Relaxed point defects in TaIrSi (Pnma)

Each is one defect in a periodic cell, named by the atoms that it adds and removes. Nearby atoms may have rearranged, and its site needn't be the most stable one. Unless it was free, the lattice is the bulk crystal's, which may come from another functional.

One interstitial H atom (HIr8Si8Ta8), relaxed in r2SCAN with the lattice free:
25
Lattice="12.8535 0 -0.0026 19.2802 3.7773 -0.0039 19.2787 0 7.2852" pbc="T T T"
Ir 7.37 0.907 0.448
Ir 13.797 0.907 0.447
Si 11.383 0.911 0.879
Si 17.81 0.903 0.878
Ta 22.37 2.796 1.22
Ta 28.784 2.796 1.209
Ta 32.001 2.796 2.326
Ta 25.573 2.796 2.363
Si 14.61 0.912 2.699
Si 21.037 0.902 2.698
Ir 17.039 0.922 3.156
Ir 23.466 0.892 3.155
Ir 27.998 2.796 4.103
Ir 34.464 2.796 4.093
H 32.164 2.796 4.164
Si 36.848 2.796 4.511
Si 30.347 2.796 4.556
Ta 19.462 0.862 4.852
Ta 25.889 0.952 4.851
Ta 22.659 0.927 6.031
Ta 29.086 0.887 6.029
Si 33.631 2.796 6.356
Si 40.081 2.796 6.368
Ir 37.645 2.796 6.767
Ir 44.066 2.796 6.758
